Relaxed point defects in HfGe (Pnma)

Each is one defect in a periodic cell, named by the atoms that it adds and removes. Nearby atoms may have rearranged, and its site needn't be the most stable one. Unless it was free, the lattice is the bulk crystal's, which may come from another functional.

One interstitial O atom (Ge24Hf24O), relaxed in r2SCAN with the lattice free:
49
Lattice="-6.9773 0 5.3301 0 11.7671 0 -13.9885 -23.5343 -0.0445" pbc="T T T"
Hf -12.783 -18.695 0.643
Hf -12.783 -10.697 0.643
Hf -12.755 -14.696 0.69
Hf -5.76 -6.85 0.685
Hf -5.725 -2.929 0.703
Hf -5.76 0.992 0.685
Ge -10.868 -12.712 0.804
Ge -10.868 -4.913 0.804
Ge -3.838 -0.962 0.836
Ge -3.852 2.955 0.824
Ge -3.838 6.871 0.836
Ge -10.685 -8.813 0.925
Ge -14.314 -16.665 1.797
Ge -14.314 -12.727 1.797
Ge -7.336 -4.835 1.79
Ge -7.336 -1.023 1.79
Hf -16.237 -22.548 1.886
Hf -16.237 -18.611 1.886
Hf -16.23 -14.696 1.911
Hf -9.225 -10.821 1.928
Hf -9.225 -6.804 1.928
Hf -9.274 -2.929 1.923
Ge -7.333 2.955 1.857
Ge -14.382 -8.813 1.992
Hf -11.778 -8.813 3.357
Hf -11.737 -4.88 3.372
Hf -11.737 -0.978 3.372
Ge -6.712 0.845 3.355
Hf -4.755 2.955 3.382
Ge -6.712 5.064 3.355
Hf -4.73 6.894 3.392
Hf -4.73 10.783 3.392
Ge -13.666 -14.696 3.487
Ge -13.653 -10.802 3.484
Ge -13.653 -6.823 3.484
Ge -6.653 -2.929 3.504
Ge -17.157 -18.653 4.446
Ge -17.157 -10.739 4.446
Ge -17.141 -14.696 4.473
Ge -10.148 -6.862 4.464
Ge -10.153 -2.929 4.488
Ge -10.148 1.004 4.464
Hf -15.257 -12.722 4.588
Hf -15.198 -8.813 4.644
Hf -15.257 -4.904 4.588
Hf -8.245 -0.978 4.627
Hf -8.215 2.955 4.641
Hf -8.245 6.887 4.627
O -20.114 -20.58 4.938

One interstitial N atom (Ge32Hf32N), relaxed in r2SCAN with the lattice free:
65
Lattice="-0.0103 0 -10.693 -7.0012 -7.8169 5.3397 -7.0012 7.8169 5.3398" pbc="T T T"
Hf -2.269 1.001 -8.747
Ge -3.183 -2.932 -6.187
Ge -3.183 1.006 -6.187
Hf -1.28 -0.963 -6.004
Hf -5.744 -2.92 -4.642
Hf -5.744 0.994 -4.642
Hf -5.731 4.936 -4.634
Ge -3.845 -0.963 -4.482
Ge -3.833 2.962 -4.517
Ge -7.324 -4.864 -3.561
Ge -7.324 2.939 -3.561
Ge -7.3 -0.963 -3.485
Ge -7.372 6.854 -3.544
Hf -9.207 -2.945 -3.373
Hf -9.207 1.019 -3.373
Hf -2.249 1.006 -3.408
Hf -9.27 4.89 -3.407
Ge -6.727 -6.713 -1.99
Hf -4.719 -4.894 -1.966
Hf -4.719 2.968 -1.966
Ge -6.727 4.787 -1.99
Hf -4.738 -0.963 -1.938
Ge -6.633 -2.926 -1.839
Ge -6.633 1.001 -1.839
Ge -10.141 -2.904 -0.848
Ge -3.148 -2.922 -0.85
Ge -10.141 0.978 -0.848
Ge -3.148 0.996 -0.85
Hf -8.251 -4.872 -0.727
Hf -8.209 -0.963 -0.715
Hf -1.248 -0.963 -0.695
Hf -8.251 2.946 -0.727
N -6.206 6.854 -0.554
Hf -5.733 -2.936 0.714
Hf -12.732 0.955 0.706
Hf -5.733 1.01 0.714
Hf -5.755 5.077 0.654
Ge -10.781 -0.963 0.814
Ge -3.837 -0.963 0.835
Ge -10.834 2.93 0.822
Ge -3.847 2.989 0.814
Ge -7.284 -4.915 1.804
Ge -7.299 -0.963 1.838
Ge -7.284 2.99 1.804
Hf -9.198 -2.936 1.936
Hf -9.198 1.01 1.936
Hf -9.25 4.885 1.932
Ge -7.394 6.854 2.006
Hf -4.715 -4.896 3.377
Hf -11.679 -0.963 3.381
Hf -4.737 -0.963 3.386
Hf -4.715 2.97 3.377
Ge -6.647 -6.821 3.533
Ge -6.634 -2.94 3.491
Ge -6.634 1.014 3.491
Ge -6.647 4.895 3.533
Ge -10.128 -2.892 4.493
Ge -10.128 0.966 4.493
Hf -8.241 -4.869 4.605
Hf -8.155 -0.963 4.632
Hf -8.241 2.943 4.605
Hf -12.756 0.814 5.994
Ge -10.848 2.902 6.153
Ge -10.636 -0.963 6.255
Hf -11.73 -0.963 8.712

One interstitial H atom (Ge32HHf32), relaxed in r2SCAN with the lattice free:
65
Lattice="-0.0079 0 10.6697 6.9564 7.8307 5.3297 -6.9564 7.8307 -5.3297" pbc="T T T"
Hf -4.704 6.83 -1.95
Ge -3.123 4.876 -0.831
Ge -3.155 8.738 -0.773
Hf -1.215 2.921 -0.713
Hf -1.214 6.829 -0.709
Hf -1.257 10.751 -0.731
Hf -5.723 8.787 0.726
Ge -3.814 10.751 0.815
Ge -3.805 6.825 0.854
Ge -0.322 2.921 1.834
Ge -0.33 6.841 1.841
Ge -0.328 10.751 1.823
Ge -0.33 14.662 1.841
Hf -2.232 4.874 1.957
Hf -2.235 8.8 1.96
Hf -2.235 12.703 1.96
Hf 2.304 2.921 3.366
Hf -4.713 6.829 3.391
Hf 2.252 6.842 3.38
Hf 2.262 10.751 3.378
Ge 0.355 0.971 3.5
Ge 0.355 4.87 3.5
Ge 0.347 8.801 3.5
Ge 0.347 12.702 3.5
Ge -3.131 4.881 4.506
Ge -3.137 8.781 4.502
Ge 3.834 8.796 4.498
Hf -1.23 2.921 4.623
Ge 3.801 4.934 4.557
Hf -1.219 6.835 4.622
Hf 5.742 6.843 4.62
Hf -1.24 10.751 4.618
Hf 1.252 8.78 6.042
Hf 1.252 12.723 6.042
Hf 1.233 4.885 6.055
Hf -5.72 8.785 6.059
Ge -3.841 10.751 6.095
Ge -3.802 6.841 6.177
Ge 3.151 6.847 6.183
Ge 3.155 10.751 6.159
Ge -0.257 10.751 7.118
Ge -0.334 2.921 7.169
Ge -0.342 6.851 7.179
Ge -0.342 14.652 7.179
Hf -2.237 4.883 7.289
Hf -2.25 8.838 7.307
Hf 4.724 8.798 7.286
Hf -2.25 12.665 7.307
H -2.581 10.751 8.317
Hf 2.254 2.921 8.697
Hf 2.243 6.843 8.721
Hf 2.26 10.751 8.715
Ge 0.347 0.964 8.837
Ge 0.347 4.877 8.837
Ge 0.33 8.808 8.838
Ge 0.33 12.695 8.838
Ge 3.819 4.891 9.831
Ge 3.825 8.791 9.836
Hf 5.737 6.837 9.952
Hf 1.236 4.887 11.389
Hf 1.24 8.793 11.384
Hf 1.24 12.71 11.384
Ge 3.155 6.831 11.506
Ge 3.148 10.751 11.497
Hf 4.719 8.789 12.619

One interstitial B atom (BGe32Hf32), relaxed in r2SCAN with the lattice free:
65
Lattice="-0.0091 -0.0001 -10.6437 -6.9439 -7.9194 5.316 -6.9438 7.9195 5.3159" pbc="T T T"
Hf -2.262 0.987 -8.707
Ge -3.141 -2.973 -6.168
Ge -3.159 0.987 -6.165
Hf -1.253 -0.977 -6.056
Hf -5.707 -3.007 -4.622
Hf -5.82 0.987 -4.631
Hf -5.707 4.981 -4.622
Ge -3.854 -0.972 -4.502
Ge -3.853 2.946 -4.502
Ge -7.287 -4.983 -3.512
Ge -7.271 -1.07 -3.46
Hf -9.131 0.987 -3.489
Ge -7.271 3.044 -3.46
Ge -7.287 6.957 -3.512
Hf -9.2 -3.018 -3.401
Hf -2.259 0.987 -3.39
Hf -9.2 4.992 -3.401
Hf -4.715 -4.923 -1.952
Hf -4.746 -0.968 -1.956
Hf -4.746 2.942 -1.956
Ge -6.589 -6.932 -1.83
Ge -6.632 -2.986 -1.842
Ge -6.647 0.987 -1.848
Ge -6.632 4.96 -1.842
Ge -10.085 -2.972 -0.852
Ge -3.204 -2.892 -0.857
Ge -10.041 0.987 -0.891
Ge -3.157 0.987 -0.845
Hf -8.197 -4.969 -0.74
Hf -8.186 -1.005 -0.722
Hf -1.243 -0.976 -0.729
Hf -8.186 2.979 -0.722
Hf -5.721 -2.975 0.696
Hf -12.638 0.987 0.694
Hf -5.77 0.987 0.712
Hf -5.721 4.95 0.696
Ge -10.731 -0.98 0.824
Ge -3.844 -0.967 0.832
Ge -3.844 2.941 0.832
Ge -10.731 2.954 0.823
Ge -7.283 -4.98 1.802
Ge -7.307 -1.043 1.839
Ge -7.307 3.017 1.839
Ge -7.283 6.955 1.801
Hf -9.204 -3.02 1.919
Hf -9.155 0.987 1.947
Hf -9.204 4.994 1.919
Hf -4.672 -4.98 3.369
Hf -11.659 -1.023 3.364
Hf -4.723 -1.009 3.38
Ge -6.611 0.987 3.443
Hf -4.723 2.983 3.38
Ge -6.594 -6.932 3.48
Ge -6.558 -3.066 3.453
Ge -6.558 5.041 3.453
Ge -10.13 0.987 4.431
Ge -10.148 -3.053 4.459
Hf -8.187 -4.969 4.587
Hf -8.173 -1.243 4.599
Hf -8.173 3.217 4.599
B -8.122 0.987 4.853
Hf -12.604 0.987 6.026
Ge -10.739 -1.03 6.137
Ge -10.739 3.004 6.137
Hf -11.616 -0.966 8.685

One interstitial C atom (CGe32Hf32), relaxed in r2SCAN with the lattice free:
65
Lattice="-0.0068 0 10.6944 7.0218 7.7842 5.3428 -7.0218 7.7842 -5.3427" pbc="T T T"
Hf -4.775 6.861 -1.958
Ge -3.254 4.918 -0.813
Ge -3.152 8.77 -0.833
Hf -1.257 6.782 -0.719
Hf -1.223 10.713 -0.709
Hf -1.427 2.929 -0.623
Hf -5.771 8.812 0.75
Ge -3.793 10.713 0.79
Ge -3.872 6.842 0.853
Ge -0.317 6.758 1.822
Ge -0.317 14.669 1.822
Ge -0.326 10.713 1.851
Ge -0.42 2.929 1.967
Hf -2.3 4.88 1.965
Hf -2.219 8.74 1.953
Hf -2.219 12.687 1.953
Hf 2.263 2.929 3.364
Hf 2.247 6.781 3.385
Hf -4.786 6.884 3.401
Hf 2.235 10.713 3.41
Ge 0.332 8.739 3.506
Ge 0.332 12.688 3.506
Ge 0.323 1 3.554
Ge 0.323 4.858 3.554
Ge -3.213 4.895 4.519
Ge 3.87 4.873 4.51
Ge 3.767 8.724 4.53
Ge -3.138 8.77 4.527
Hf -1.322 2.929 4.615
Hf -1.259 6.809 4.637
Hf 5.765 6.861 4.623
Hf -1.187 10.713 4.652
Hf -5.784 8.937 6.035
Hf 1.251 4.83 6.093
Hf 1.217 8.751 6.069
Hf 1.217 12.676 6.069
Ge 3.15 6.8 6.196
Ge -3.883 6.855 6.188
Ge -3.681 10.713 6.249
Ge 3.103 10.713 6.239
Ge -0.423 2.929 7.084
Ge -0.343 6.795 7.181
Ge -0.329 10.713 7.225
Ge -0.343 14.631 7.181
Hf -2.293 4.866 7.338
Hf -2.229 8.735 7.339
Hf 4.722 8.762 7.307
Hf -2.229 12.691 7.339
Hf 2.43 2.929 8.703
Hf 2.236 6.758 8.743
Ge 0.286 1.052 8.792
Ge 0.286 4.806 8.792
Hf 2.22 10.713 8.778
Ge 0.338 8.73 8.87
Ge 0.338 12.697 8.87
Ge 3.884 4.872 9.869
Ge 3.809 8.747 9.861
C 0.7 2.929 9.955
Hf 5.763 6.834 9.98
Hf 1.238 4.706 11.378
Hf 1.231 8.742 11.425
Hf 1.231 12.684 11.425
Ge 3.139 6.787 11.531
Ge 3.127 10.713 11.546
Hf 4.729 8.776 12.681

One interstitial Cl atom (ClGe32Hf32), relaxed in r2SCAN with the lattice free:
65
Lattice="-0.0036 0 -10.7313 -7.0098 -7.8799 5.3633 -7.0098 7.8799 5.3633" pbc="T T T"
Hf -2.264 1.006 -8.776
Ge -3.154 -2.957 -6.24
Ge -3.214 0.94 -6.222
Hf -1.251 -1.005 -6.081
Hf -5.748 -2.971 -4.667
Hf -5.762 0.98 -4.641
Hf -5.762 4.924 -4.641
Ge -3.851 -1.005 -4.519
Ge -3.862 2.952 -4.505
Ge -7.339 -0.991 -3.56
Ge -7.339 6.895 -3.56
Ge -7.341 -4.928 -3.534
Ge -7.325 2.952 -3.51
Hf -9.274 -2.981 -3.412
Hf -9.215 0.945 -3.393
Hf -2.266 0.962 -3.425
Hf -9.215 4.959 -3.393
Hf -4.575 -4.928 -2.194
Ge -6.732 -7.021 -1.978
Ge -6.732 -2.835 -1.978
Hf -4.733 -0.982 -1.949
Hf -4.753 2.952 -1.947
Ge -6.649 0.984 -1.838
Ge -6.649 4.92 -1.838
Ge -10.224 -2.915 -0.859
Ge -10.164 0.981 -0.877
Ge -3.158 0.991 -0.858
Ge -3.18 -2.971 -0.836
Hf -8.458 -4.928 -0.739
Hf -8.261 -0.971 -0.718
Hf -1.264 -1.003 -0.723
Hf -8.227 2.952 -0.739
Cl -6.076 -4.928 -0.324
Hf -12.758 0.995 0.696
Hf -5.76 0.979 0.724
Ge -10.812 2.952 0.678
Hf -5.76 4.925 0.724
Hf -5.75 -2.772 0.781
Ge -10.861 -0.971 0.844
Ge -3.8 -0.944 0.86
Ge -3.863 2.952 0.851
Ge -7.339 2.952 1.828
Hf -9.276 -2.937 1.938
Ge -7.389 -0.933 1.86
Hf -9.276 1.015 1.948
Hf -9.276 4.889 1.948
Ge -7.389 6.837 1.86
Ge -7.398 -4.928 2.041
Hf -4.786 -4.928 3.368
Hf -11.743 -0.994 3.414
Hf -4.764 -1.001 3.402
Hf -4.77 2.952 3.41
Ge -6.672 0.984 3.527
Ge -6.672 4.92 3.527
Ge -6.688 -6.917 3.553
Ge -6.688 -2.938 3.553
Ge -10.168 -2.967 4.505
Ge -10.189 0.995 4.528
Hf -8.274 -0.973 4.641
Hf -8.235 2.952 4.647
Hf -8.271 -4.928 4.688
Hf -12.76 0.796 6.145
Ge -10.809 -1.032 6.224
Ge -10.657 2.952 6.324
Hf -11.773 -0.975 8.765
